Relaxed structures from a DFT study of Cl substituting for Si at the (110) twin boundary in MnP-type NiSi

They can include metastable forms and reference structures, such as a clean host or a free molecule. Learned potentials proposed many of the starting structures, and made any amorphous part.

A slab (1 Cl, 72 Ni and 71 Si atoms), relaxed in r2SCAN with the first 24 atoms held:
144
Lattice="5.5689 6.1081 0 -5.5689 6.1081 0 0 0 37.12" pbc="T T F"
Si -1.821 2.359 17.306
Si -1.821 8.467 17.306
Ni 0.339 1.717 17.931
Ni -2.386 4.613 17.909
Ni 3.183 4.613 17.909
Ni 0.339 7.825 17.931
Si 1.032 3.9 18.268
Si 1.032 10.008 18.268
Si -3.737 6.305 18.835
Si 1.832 6.305 18.835
Ni -0.304 5.476 19.248
Ni -3.089 8.527 19.225
Ni 2.48 8.527 19.225
Ni -0.304 11.584 19.248
Si -0.96 3.261 19.644
Si -0.96 9.369 19.644
Si -1.754 6.962 20.218
Si 3.815 6.962 20.218
Ni -2.452 4.786 20.535
Ni 3.117 4.786 20.535
Ni 0.395 1.574 20.56
Ni 0.395 7.682 20.56
Si -4.607 5.432 21.175
Si 0.962 5.431 21.175
Si -1.679 5.719 6.491
Si 3.89 5.719 6.492
Ni 0.267 0.669 6.888
Ni -2.466 3.631 6.943
Ni 3.102 3.631 6.943
Ni 0.267 6.778 6.889
Si 0.972 2.787 7.088
Si 0.972 8.895 7.088
Si -3.855 5.222 7.543
Si 1.714 5.222 7.543
Ni -3.097 7.359 8.02
Ni 2.472 7.359 8.02
Ni -0.347 4.452 8.072
Ni -0.347 10.56 8.071
Si -0.967 6.743 8.692
Si 4.602 6.743 8.692
Si -1.86 2.972 8.978
Si -1.86 9.08 8.978
Ni 0.361 2.304 9.463
Ni -2.452 5.247 9.476
Ni 3.117 5.247 9.476
Ni 0.361 8.412 9.463
Si 0.935 4.539 9.974
Si 0.934 10.647 9.973
Si -3.681 6.996 10.336
Si 1.888 6.996 10.336
Ni 2.45 3.133 10.918
Ni -0.332 6.244 10.873
Ni 5.237 6.244 10.873
Ni 2.449 9.241 10.918
Si -0.926 2.397 11.379
Si -0.926 8.505 11.379
Si -1.857 4.847 11.763
Si 3.712 4.847 11.763
Ni 0.348 4.107 12.252
Ni -2.438 7.097 12.316
Ni 3.131 7.098 12.317
Ni 0.348 10.215 12.251
Si -4.627 6.372 12.77
Si 0.942 6.372 12.77
Si 1.856 2.699 13.176
Si 1.856 8.808 13.176
Ni -0.329 1.976 13.664
Ni -3.116 4.961 13.698
Ni 2.453 4.96 13.698
Ni -0.329 8.085 13.665
Si -0.924 4.234 14.151
Si -0.924 10.342 14.151
Si -1.835 6.659 14.596
Si 3.734 6.659 14.597
Ni -5.215 5.938 15.036
Ni 0.353 5.938 15.037
Ni -2.43 2.812 15.074
Ni -2.431 8.921 15.074
Si 0.941 2.057 15.608
Si 0.942 8.165 15.608
Si -3.678 4.533 15.966
Si 1.891 4.534 15.966
Ni -0.32 3.792 16.38
Ni -0.319 9.9 16.379
Ni -3.122 6.76 16.512
Ni 2.447 6.76 16.514
Si -0.886 6.077 16.999
Si 4.683 6.077 16.999
Si 1.897 3.037 21.472
Si 1.896 9.142 21.477
Ni -0.345 3.721 21.953
Ni -0.338 9.825 21.965
Ni -3.105 6.865 22.097
Ni 2.467 6.855 22.115
Si -0.895 1.494 22.506
Si -0.888 7.606 22.521
Si -1.839 5.133 22.864
Si 3.733 5.123 22.865
Ni -2.436 2.906 23.433
Ni -5.213 5.877 23.399
Ni 0.361 5.891 23.401
Ni -2.432 9.009 23.437
Si 0.961 3.624 23.848
Si 0.958 9.735 23.884
Si -3.724 7.313 24.328
Si 1.864 7.319 24.352
Ni -0.347 1.935 24.746
Ni -3.11 5.059 24.805
Ni 2.458 5.076 24.789
Ni -0.326 8.06 24.797
Si -0.96 5.804 25.269
Si 4.638 5.794 25.299
Si -1.868 3.325 25.731
Si -1.891 9.455 25.706
Ni 0.362 4.116 26.055
Ni -2.449 7.222 26.21
Ni 0.358 10.186 26.152
Ni 3.131 7.178 26.269
Si 0.915 1.853 26.687
Si 0.968 7.955 26.724
Si -3.602 5.427 27.13
Si 1.811 5.491 27.188
Ni 5.37 6.177 27.436
Ni -0.402 6.305 27.483
Ni 2.376 3.259 27.572
Ni 2.519 9.28 27.724
Si -0.728 3.913 27.98
Si -1.071 10.223 27.985
Si 3.601 7.091 28.62
Si -1.986 7.645 28.617
Ni 0.15 8.448 28.861
Ni 0.058 1.974 28.958
Ni -2.256 5.277 28.986
Ni 2.695 5.104 29.297
Si 0.7 6.27 29.496
Si -4.043 6.486 29.693
Si 1.47 10.068 29.834
Ni -0.43 11.527 29.819
Ni 2.173 2.532 30.142
Si -1.756 3.159 30.099
Ni 0.194 4.189 30.065
Ni 2.136 7.874 30.132
Si -1.355 9.537 30.323
Cl 1.144 3.431 31.942

A slab (72 Ni and 72 Si atoms), relaxed in r2SCAN with the first 24 atoms held:
144
Lattice="5.5689 6.1081 0 -5.5689 6.1081 0 0 0 37.12" pbc="T T F"
Si -1.821 2.359 17.306
Si -1.821 8.467 17.306
Ni 0.339 1.717 17.931
Ni -2.386 4.613 17.909
Ni 3.183 4.613 17.909
Ni 0.339 7.825 17.931
Si 1.032 3.9 18.268
Si 1.032 10.008 18.268
Si -3.737 6.305 18.835
Si 1.832 6.305 18.835
Ni -0.304 5.476 19.248
Ni -3.089 8.527 19.225
Ni 2.48 8.527 19.225
Ni -0.304 11.584 19.248
Si -0.96 3.261 19.644
Si -0.96 9.369 19.644
Si -1.754 6.962 20.218
Si 3.815 6.962 20.218
Ni -2.452 4.786 20.535
Ni 3.117 4.786 20.535
Ni 0.395 1.574 20.56
Ni 0.395 7.682 20.56
Si -4.607 5.432 21.175
Si 0.962 5.431 21.175
Si -1.678 5.716 6.491
Si 3.891 5.716 6.492
Ni 0.267 0.667 6.889
Ni -2.466 3.628 6.943
Ni 3.103 3.628 6.942
Ni 0.268 6.775 6.888
Si 0.973 2.784 7.088
Si 0.973 8.892 7.088
Si -3.854 5.219 7.542
Si 1.714 5.219 7.542
Ni -3.096 7.356 8.02
Ni 2.472 7.356 8.02
Ni -0.347 4.449 8.071
Ni -0.346 10.557 8.071
Si -0.966 6.74 8.692
Si 4.603 6.74 8.692
Si -1.859 2.969 8.978
Si -1.859 9.077 8.978
Ni 0.361 2.301 9.463
Ni -2.452 5.244 9.476
Ni 3.117 5.244 9.475
Ni 0.362 8.409 9.463
Si 0.935 4.536 9.973
Si 0.935 10.644 9.973
Si -3.68 6.993 10.336
Si 1.889 6.993 10.336
Ni 2.45 3.13 10.918
Ni -0.332 6.241 10.872
Ni 5.237 6.242 10.873
Ni 2.45 9.238 10.918
Si -0.926 2.395 11.378
Si -0.926 8.503 11.378
Si -1.857 4.844 11.763
Si 3.712 4.844 11.763
Ni 0.348 4.104 12.251
Ni -2.437 7.095 12.316
Ni 3.132 7.095 12.316
Ni 0.348 10.213 12.251
Si -4.626 6.37 12.77
Si 0.943 6.37 12.77
Si 1.857 2.697 13.176
Si 1.856 8.806 13.176
Ni -0.328 1.974 13.664
Ni -3.115 4.959 13.698
Ni 2.454 4.958 13.698
Ni -0.328 8.083 13.664
Si -0.923 4.232 14.151
Si -0.923 10.34 14.151
Si -1.834 6.658 14.596
Si 3.734 6.657 14.597
Ni -5.215 5.937 15.036
Ni 0.354 5.937 15.036
Ni -2.43 2.811 15.073
Ni -2.43 8.919 15.074
Si 0.942 2.056 15.608
Si 0.942 8.165 15.608
Si -3.677 4.532 15.966
Si 1.891 4.533 15.966
Ni -0.319 3.791 16.38
Ni -0.319 9.9 16.38
Ni -3.122 6.759 16.512
Ni 2.447 6.76 16.513
Si -0.886 6.076 16.999
Si 4.683 6.076 16.999
Si 1.89 3.038 21.465
Si 1.899 9.142 21.473
Ni -0.343 3.72 21.954
Ni -0.34 9.831 21.958
Ni -3.104 6.86 22.104
Ni 2.463 6.861 22.115
Si -0.898 1.495 22.507
Si -0.885 7.599 22.509
Si -1.828 5.136 22.863
Si 3.723 5.128 22.871
Ni -2.43 2.908 23.441
Ni -5.222 5.882 23.402
Ni 0.362 5.885 23.411
Ni -2.434 9.01 23.409
Si 0.945 3.621 23.868
Si 0.967 9.735 23.865
Si -3.721 7.318 24.329
Si 1.867 7.311 24.352
Ni -0.353 1.934 24.758
Ni -3.104 5.067 24.783
Ni 2.445 5.058 24.808
Ni -0.301 8.035 24.763
Si -0.916 5.784 25.328
Si 4.636 5.81 25.321
Si -1.807 9.456 25.608
Si -1.899 3.328 25.746
Ni 0.321 4.055 26.128
Ni 0.365 10.192 26.11
Ni -2.403 7.204 26.194
Ni 3.11 7.186 26.261
Si 0.939 1.853 26.703
Si 0.886 7.935 26.783
Si -3.653 5.456 27.071
Si 1.768 5.492 27.154
Ni 2.464 3.287 27.376
Ni 5.35 6.263 27.513
Ni -0.375 6.23 27.664
Ni 2.426 9.33 27.7
Si -1.088 10.237 27.932
Si -0.901 3.823 28.036
Si -1.996 7.671 28.545
Si 3.412 6.846 28.559
Ni -2.357 5.391 28.934
Ni 0.143 8.59 29.006
Ni 2.54 4.908 29.285
Si -4.367 6.526 29.416
Ni -0.587 2.013 29.476
Ni 1.784 2.541 29.625
Si 0.91 6.532 29.624
Ni -0.564 11.285 29.818
Ni 0.137 4.511 29.924
Si 1.508 10.238 29.869
Ni 2.39 8.162 30.043
Si -1.718 9.379 30.362
Si -1.76 3.658 30.576
Si 1.769 4.002 31.413

A slab (1 Cl, 72 Ni and 71 Si atoms), relaxed in r2SCAN with the first 24 atoms held:
144
Lattice="5.5689 6.1081 0 -5.5689 6.1081 0 0 0 37.12" pbc="T T F"
Si -1.821 2.359 17.306
Si -1.821 8.467 17.306
Ni 0.339 1.717 17.931
Ni -2.386 4.613 17.909
Ni 3.183 4.613 17.909
Ni 0.339 7.825 17.931
Si 1.032 3.9 18.268
Si 1.032 10.008 18.268
Si -3.737 6.305 18.835
Si 1.832 6.305 18.835
Ni -0.304 5.476 19.248
Ni -3.089 8.527 19.225
Ni 2.48 8.527 19.225
Ni -0.304 11.584 19.248
Si -0.96 3.261 19.644
Si -0.96 9.369 19.644
Si -1.754 6.962 20.218
Si 3.815 6.962 20.218
Ni -2.452 4.786 20.535
Ni 3.117 4.786 20.535
Ni 0.395 1.574 20.56
Ni 0.395 7.682 20.56
Si -4.607 5.432 21.175
Si 0.962 5.431 21.175
Cl 4.429 5.213 5.595
Si -1.66 5.731 6.55
Ni 0.264 0.608 6.795
Ni 3.153 3.701 6.822
Ni 0.32 6.748 6.932
Si 1.03 2.785 7.041
Ni -2.446 3.636 6.958
Si 1.014 8.863 7.132
Si -3.852 5.209 7.557
Si 1.816 5.25 7.609
Ni -3.118 7.352 8.002
Ni -0.291 4.439 8.05
Ni -0.333 10.572 8.138
Ni 2.445 7.42 8.179
Si 4.603 6.721 8.622
Si -0.967 6.765 8.706
Si -1.914 9.127 8.936
Si -1.805 2.981 8.975
Ni 0.378 2.302 9.443
Ni -2.442 5.246 9.475
Ni 3.133 5.277 9.533
Ni 0.327 8.429 9.492
Si 0.94 4.547 9.971
Si 0.946 10.659 9.977
Si -3.673 7.005 10.335
Si 1.848 6.995 10.379
Ni 2.448 3.143 10.921
Ni -0.345 6.245 10.885
Ni 5.247 6.255 10.863
Ni 2.462 9.235 10.9
Si -0.912 2.387 11.366
Si -0.95 8.507 11.382
Si -1.855 4.836 11.76
Si 3.726 4.849 11.778
Ni 0.347 4.1 12.243
Ni 0.353 10.206 12.238
Ni -2.444 7.094 12.32
Ni 3.135 7.097 12.311
Si -4.63 6.362 12.771
Si 0.937 6.367 12.784
Si 1.854 2.698 13.176
Si 1.857 8.799 13.171
Ni -0.329 1.972 13.66
Ni -3.114 4.95 13.688
Ni 2.454 4.957 13.702
Ni -0.332 8.081 13.669
Si -0.92 4.23 14.148
Si -0.919 10.339 14.147
Si -1.838 6.651 14.598
Si 3.735 6.656 14.596
Ni -5.214 5.934 15.038
Ni 0.352 5.935 15.045
Ni -2.43 2.808 15.072
Ni -2.431 8.917 15.074
Si 0.941 2.053 15.605
Si 0.944 8.162 15.608
Si -3.674 4.532 15.962
Si 1.892 4.529 15.966
Ni -0.318 3.789 16.38
Ni -0.316 9.898 16.378
Ni -3.123 6.759 16.516
Ni 2.449 6.757 16.516
Si -0.889 6.077 17.002
Si 4.684 6.076 16.999
Si 1.898 3.034 21.468
Si 1.897 9.143 21.468
Ni -0.342 3.723 21.957
Ni -0.342 9.832 21.956
Ni -3.105 6.86 22.112
Ni 2.463 6.86 22.112
Si -0.892 1.495 22.506
Si -0.892 7.603 22.507
Si -1.838 5.13 22.864
Si 3.731 5.129 22.864
Ni -2.436 2.902 23.431
Ni -5.216 5.883 23.407
Ni 0.353 5.883 23.407
Ni -2.435 9.01 23.431
Si 0.954 3.628 23.864
Si 0.954 9.736 23.864
Si -3.719 7.315 24.341
Si 1.85 7.315 24.341
Ni -0.333 1.936 24.758
Ni -3.113 5.062 24.791
Ni 2.456 5.062 24.791
Ni -0.333 8.044 24.758
Si -0.926 5.799 25.324
Si 4.642 5.799 25.323
Si -1.86 3.34 25.685
Si -1.86 9.448 25.685
Ni 0.35 4.076 26.117
Ni 0.35 10.185 26.116
Ni -2.436 7.199 26.232
Ni 3.133 7.2 26.231
Si 0.909 1.817 26.721
Si 0.909 7.925 26.721
Si -3.727 5.487 27.081
Si 1.842 5.487 27.081
Ni 2.439 3.239 27.6
Ni -0.316 6.192 27.612
Ni 5.252 6.191 27.611
Ni 2.439 9.347 27.599
Si -0.971 3.976 27.994
Si -0.971 10.084 27.993
Si -1.795 7.629 28.521
Si 3.774 7.628 28.52
Ni 0.311 2.349 28.91
Ni -2.43 5.447 28.911
Ni 3.139 5.445 28.912
Ni 0.311 8.458 28.91
Si -4.502 6.296 29.511
Si 1.067 6.297 29.512
Si 1.749 3.906 29.875
Si 1.751 10.014 29.875
Ni -0.298 4.687 30.008
Ni -0.297 10.794 30.008
Ni -3.2 7.906 30.16
Ni 2.37 7.906 30.16
Si -1.51 3.046 30.622
Si -1.513 9.157 30.623

A slab (1 Cl, 72 Ni and 71 Si atoms), relaxed in r2SCAN with the first 24 atoms held:
144
Lattice="5.5689 6.1081 0 -5.5689 6.1081 0 0 0 37.12" pbc="T T F"
Si -1.821 2.359 17.306
Si -1.821 8.467 17.306
Ni 0.339 1.717 17.931
Ni -2.386 4.613 17.909
Ni 3.183 4.613 17.909
Ni 0.339 7.825 17.931
Si 1.032 3.9 18.268
Si 1.032 10.008 18.268
Si -3.737 6.305 18.835
Si 1.832 6.305 18.835
Ni -0.304 5.476 19.248
Ni -3.089 8.527 19.225
Ni 2.48 8.527 19.225
Ni -0.304 11.584 19.248
Si -0.96 3.261 19.644
Si -0.96 9.369 19.644
Si -1.754 6.962 20.218
Si 3.815 6.962 20.218
Ni -2.452 4.786 20.535
Ni 3.117 4.786 20.535
Ni 0.395 1.574 20.56
Ni 0.395 7.682 20.56
Si -4.607 5.432 21.175
Si 0.962 5.431 21.175
Si -1.678 5.716 6.491
Si 3.891 5.716 6.491
Ni 0.267 0.666 6.888
Ni -2.466 3.628 6.942
Ni 3.103 3.628 6.942
Ni 0.267 6.775 6.888
Si 0.972 2.784 7.088
Si 0.972 8.892 7.088
Si -3.855 5.219 7.542
Si 1.714 5.219 7.542
Ni -3.097 7.356 8.02
Ni 2.472 7.356 8.02
Ni -0.347 4.449 8.071
Ni -0.347 10.557 8.071
Si -0.966 6.74 8.691
Si 4.603 6.74 8.691
Si -1.859 2.969 8.978
Si -1.859 9.077 8.977
Ni 0.361 2.301 9.463
Ni -2.452 5.244 9.475
Ni 3.117 5.244 9.475
Ni 0.361 8.409 9.463
Si 0.935 4.536 9.973
Si 0.935 10.644 9.973
Si -3.68 6.993 10.335
Si 1.889 6.994 10.335
Ni 2.45 3.13 10.917
Ni -0.332 6.242 10.872
Ni 5.237 6.241 10.872
Ni 2.45 9.238 10.918
Si -0.926 2.394 11.378
Si -0.926 8.503 11.378
Si -1.857 4.844 11.762
Si 3.712 4.844 11.763
Ni 0.348 4.104 12.25
Ni -2.438 7.095 12.316
Ni 3.131 7.095 12.316
Ni 0.348 10.213 12.251
Si -4.627 6.37 12.77
Si 0.942 6.37 12.77
Si 1.856 2.698 13.176
Si 1.856 8.805 13.176
Ni -0.329 1.974 13.665
Ni -3.115 4.958 13.697
Ni 2.454 4.958 13.697
Ni -0.329 8.082 13.664
Si -0.923 4.232 14.15
Si -0.923 10.34 14.151
Si -1.835 6.657 14.596
Si 3.734 6.657 14.597
Ni -5.215 5.936 15.037
Ni 0.354 5.936 15.037
Ni -2.43 2.811 15.074
Ni -2.43 8.919 15.073
Si 0.942 2.056 15.608
Si 0.942 8.164 15.608
Si -3.677 4.533 15.966
Si 1.892 4.532 15.965
Ni -0.319 3.791 16.378
Ni -0.319 9.899 16.38
Ni -3.121 6.759 16.513
Ni 2.448 6.759 16.514
Si -0.886 6.076 17
Si 4.683 6.076 17
Si 1.901 3.032 21.467
Si 1.898 9.142 21.472
Ni -0.343 3.721 21.949
Ni -0.338 9.827 21.967
Ni -3.105 6.857 22.106
Ni 2.467 6.856 22.116
Si -0.893 1.494 22.508
Si -0.887 7.597 22.509
Si -1.844 5.123 22.863
Si 3.728 5.123 22.869
Ni -2.435 2.899 23.432
Ni -5.223 5.878 23.41
Ni 0.36 5.883 23.402
Ni -2.429 9.001 23.433
Si 0.961 3.617 23.845
Si 0.957 9.731 23.877
Si -3.732 7.31 24.329
Si 1.877 7.305 24.362
Ni -0.336 1.927 24.761
Ni -3.122 5.058 24.805
Ni 2.459 5.054 24.803
Ni -0.319 8.042 24.765
Si -0.949 5.802 25.28
Si 4.65 5.792 25.339
Si -1.869 3.319 25.685
Si -1.846 9.447 25.685
Ni 0.355 4.073 26.059
Ni 0.354 10.181 26.15
Ni -2.465 7.208 26.204
Ni 3.151 7.175 26.293
Si 0.887 1.825 26.74
Si 0.953 7.919 26.722
Si -3.726 5.502 27.117
Si 1.776 5.484 27.1
Ni -0.347 6.205 27.475
Ni 2.445 3.217 27.577
Ni 2.474 9.366 27.619
Ni 5.246 6.212 27.655
Si -0.895 4.032 27.943
Si -1.007 10.103 28.017
Si -1.749 7.604 28.482
Si 3.758 7.646 28.585
Ni 0.331 8.509 28.835
Ni -2.373 5.425 28.947
Ni 3.088 5.465 28.864
Ni 0.317 2.434 29
Si -4.552 6.294 29.564
Ni 0.065 4.965 29.846
Si 1.983 3.833 29.887
Si 1.723 10.044 29.857
Ni -3.132 7.819 30.143
Ni -0.356 10.742 30.059
Si -1.505 3.4 30.346
Ni 2.395 7.94 30.274
Si -1.315 8.884 30.662
Cl 0.638 6.836 31.181
